Relaxed crystal structures

Pb2ZrO5 (I4/mmm), relaxed in r2SCAN+rVV10:
{"group": "I4/mmm", "cell": {"a": 3.711, "c": 34.521}, "sites": [["Pb", "4e", 0, 0, 0.0633], ["Pb", "4e", 0, 0, 0.2116], ["Zr", "4e", 0, 0, 0.3633], ["O", "4d", 0, 0.5, 0.25], ["O", "8g", 0, 0.5, 0.1004], ["O", "8g", 0, 0.5, 0.1725]]}

Pb2ZrO5 (P21/c), relaxed in r2SCAN+rVV10:
{"group": "P2_1/c", "cell": {"a": 16.022, "b": 5.189, "c": 5.733, "beta": 96.32}, "sites": [["Pb", "4e", 0.0873, -0.0033, 0.1929], ["Pb", "4e", 0.4097, 0.9687, 0.2029], ["Zr", "4e", 0.2574, 0.0076, 0.604], ["O", "4e", 0.0361, 0.3203, 0.3692], ["O", "4e", 0.1418, 0.6821, 0.0154], ["O", "4e", 0.209, 0.3144, 0.7661], ["O", "4e", 0.3097, 0.7919, 0.8831], ["O", "4e", 0.3677, 0.329, 1.0254]]}

Pb2ZrO5 (P21/c), relaxed in r2SCAN+rVV10:
{"group": "P2_1/c", "cell": {"a": 10.943, "b": 5.475, "c": 7.68, "beta": 98.11}, "sites": [["Pb", "4e", 0.2344, 0.2498, 0.6658], ["Pb", "4e", 0.4246, 0.7336, 0.5846], ["Zr", "4e", 0.1141, 0.7403, 0.8327], ["O", "4e", 0.053, 0.0792, 0.1952], ["O", "4e", 0.1362, 0.5874, 0.0775], ["O", "4e", 0.2178, 0.4428, 0.4154], ["O", "4e", 0.2908, 0.9122, 0.2968], ["O", "4e", 0.4176, 0.1303, 0.6634]]}

Pb2ZrO5 (P21/c), relaxed in r2SCAN+rVV10:
{"group": "P2_1/c", "cell": {"a": 16.642, "b": 5.196, "c": 5.543, "beta": 97.71}, "sites": [["Pb", "4e", 0.2395, 0.0091, 0.4925], ["Pb", "4e", 0.4079, -0.0073, 0.2044], ["Zr", "4e", 0.0684, 0.9676, 0.7641], ["O", "4e", 0.0182, 0.245, 0.9765], ["O", "4e", 0.1246, 0.6767, 0.9577], ["O", "4e", 0.1817, 0.3342, 0.2838], ["O", "4e", 0.2856, 0.6571, 0.6852], ["O", "4e", 0.3665, 0.3646, 0.0477]]}

Pb2ZrO5 (P212121), relaxed in r2SCAN+rVV10:
{"group": "P2_12_12_1", "cell": {"a": 7.661, "b": 10.951, "c": 5.423}, "sites": [["Pb", "4a", 0.0907, 0.0683, 0.5075], ["Pb", "4a", 0.2839, 0.2469, 0.9927], ["Zr", "4a", 0.0947, 0.4321, 0.5025], ["O", "4a", 0.3466, 0.0454, 0.6852], ["O", "4a", 0.3358, 0.4608, 0.6813], ["O", "4a", 0.4627, 0.1115, 0.1877], ["O", "4a", 0.4633, 0.389, 0.1576], ["O", "4a", 0.1271, 0.2538, 0.3796]]}

Pb2ZrO5 (P21/c), relaxed in r2SCAN+rVV10:
{"group": "P2_1/c", "cell": {"a": 21.745, "b": 5.461, "c": 7.632, "beta": 91.15}, "sites": [["Zr", "4e", 0.0561, 0.7411, 0.1965], ["Zr", "4e", 0.1165, 0.2514, 0.3888], ["Pb", "4e", 0.2088, 0.7403, 0.5744], ["Pb", "4e", 0.3001, 0.2522, 0.3901], ["Pb", "4e", 0.3679, 0.7457, 0.2299], ["Pb", "4e", 0.4591, 0.2665, 0.0874], ["O", "4e", 0.0277, 0.0851, 0.8194], ["O", "4e", 0.0696, 0.5844, 0.9509], ["O", "4e", 0.107, 0.4321, 0.6339], ["O", "4e", 0.1402, 0.9369, 0.765], ["O", "4e", 0.2066, 0.1287, 0.4268], ["O", "4e", 0.2771, 0.9023, 0.7795], ["O", "4e", 0.3093, 0.4375, 0.6414], ["O", "4e", 0.3572, 0.5569, 0.9765], ["O", "4e", 0.396, 0.1045, 0.836], ["O", "4e", 0.4562, 0.8735, 0.1779]]}

Pb2ZrO5 (P21), relaxed in r2SCAN+rVV10:
{"group": "P2_1", "cell": {"a": 21.425, "b": 5.423, "c": 7.843, "beta": 91.46}, "sites": [["Zr", "2a", 0.0394, 0.79, 0.8522], ["Zr", "2a", 0.0441, 0.7143, 0.4131], ["Zr", "2a", 0.1123, 0.2139, 0.11], ["Zr", "2a", 0.1157, 0.2883, 0.6829], ["Pb", "2a", 0.2099, 0.7583, 0.8044], ["Pb", "2a", 0.2048, 0.7287, 0.3236], ["Pb", "2a", 0.3024, 0.2544, 0.6396], ["Pb", "2a", 0.2993, 0.2425, 0.1415], ["Pb", "2a", 0.3668, 0.748, 0.4764], ["Pb", "2a", 0.3653, 0.7506, 0.9783], ["Pb", "2a", 0.4603, 0.2664, 0.3462], ["Pb", "2a", 0.46, 0.2296, 0.8488], ["O", "2a", 0.0206, 0.0975, 0.0061], ["O", "2a", 0.0526, 0.4186, 0.2493], ["O", "2a", 0.0258, 0.4973, 0.6437], ["O", "2a", 0.0527, 0.012, 0.6173], ["O", "2a", 0.1029, 0.9209, 0.2684], ["O", "2a", 0.1329, 0.5746, 0.5188], ["O", "2a", 0.1078, 0.4925, 0.9], ["O", "2a", 0.1257, 0.9977, 0.8928], ["O", "2a", 0.2063, 0.1465, 0.658], ["O", "2a", 0.2016, 0.3331, 0.1789], ["O", "2a", 0.2728, 0.9064, 0.0226], ["O", "2a", 0.2762, 0.6007, 0.537], ["O", "2a", 0.3095, 0.4291, 0.8934], ["O", "2a", 0.3112, 0.0688, 0.3916], ["O", "2a", 0.3533, 0.5624, 0.2253], ["O", "2a", 0.3566, 0.9377, 0.7254], ["O", "2a", 0.3958, 0.0968, 0.0862], ["O", "2a", 0.398, 0.4004, 0.5837], ["O", "2a", 0.4574, 0.8693, 0.4302], ["O", "2a", 0.456, 0.6264, 0.9336]]}

Pb2ZrO5 (P21/m), relaxed in r2SCAN+rVV10:
{"group": "P2_1/m", "cell": {"a": 7.671, "b": 10.831, "c": 5.455, "beta": 89.86}, "sites": [["Pb", "4f", 0.089, 0.0652, 0.2521], ["Zr", "4f", 0.5802, 0.0678, 0.241], ["Pb", "2e", 0.277, 0.25, 0.7341], ["Pb", "2e", 0.7726, 0.25, 0.7514], ["O", "4f", 0.344, 0.0374, 0.4328], ["O", "4f", 0.8315, 0.0454, 0.0709], ["O", "4f", 0.46, 0.11, 0.9271], ["O", "4f", 0.9731, 0.1171, 0.5931], ["O", "2e", 0.1268, 0.25, 0.1095], ["O", "2e", 0.6215, 0.25, 0.3565]]}

Pb2ZrO5 (P-1), relaxed in r2SCAN+rVV10:
{"group": "P-1", "cell": {"a": 10.859, "b": 5.511, "c": 7.71, "alpha": 89.64, "beta": 98.56, "gamma": 90.39}, "sites": [["Zr", "2i", 0.1198, 0.7458, 0.8196], ["Zr", "2i", 0.2344, 0.252, 0.6635], ["Pb", "2i", 0.118, 0.7541, 0.3252], ["Pb", "2i", 0.2325, 0.2505, 0.16], ["Pb", "2i", 0.4285, 0.7399, 0.5897], ["Pb", "2i", 0.4271, 0.7667, 0.0864], ["O", "2i", 0.0521, 0.0915, 0.191], ["O", "2i", 0.0566, 0.4223, 0.6922], ["O", "2i", 0.1435, 0.59, 0.0681], ["O", "2i", 0.1407, 0.9256, 0.5791], ["O", "2i", 0.2236, 0.427, 0.4187], ["O", "2i", 0.2174, 0.0669, 0.9062], ["O", "2i", 0.2986, 0.9199, 0.2976], ["O", "2i", 0.2896, 0.5753, 0.7845], ["O", "2i", 0.4115, 0.1324, 0.6726], ["O", "2i", 0.4185, 0.3704, 0.1593]]}

Pb2ZrO5 (P21/c), relaxed in r2SCAN+rVV10:
{"group": "P2_1/c", "cell": {"a": 31.764, "b": 5.284, "c": 5.499, "beta": 93.13}, "sites": [["Pb", "4e", 0.0438, 0.0055, 0.3329], ["Pb", "4e", 0.1244, 0.5248, 0.3077], ["Pb", "4e", 0.2182, 0.0323, 0.3313], ["Pb", "4e", 0.2978, 0.5206, 0.3948], ["Zr", "4e", 0.3863, 0.0371, 0.2781], ["Zr", "4e", 0.4565, 0.5408, 0.3144], ["O", "4e", 0.0193, 0.1499, 0.6751], ["O", "4e", 0.0741, 0.6998, 0.5591], ["O", "4e", 0.1027, 0.1673, 0.4603], ["O", "4e", 0.2424, 0.6889, 0.5191], ["O", "4e", 0.2671, 0.2088, 0.6182], ["O", "4e", 0.329, 0.6602, 0.7406], ["O", "4e", 0.3559, 0.176, 0.9382], ["O", "4e", 0.4129, 0.7417, 0.0224], ["O", "4e", 0.4301, 0.2436, 0.5734], ["O", "4e", 0.4893, 0.6743, 0.6531]]}
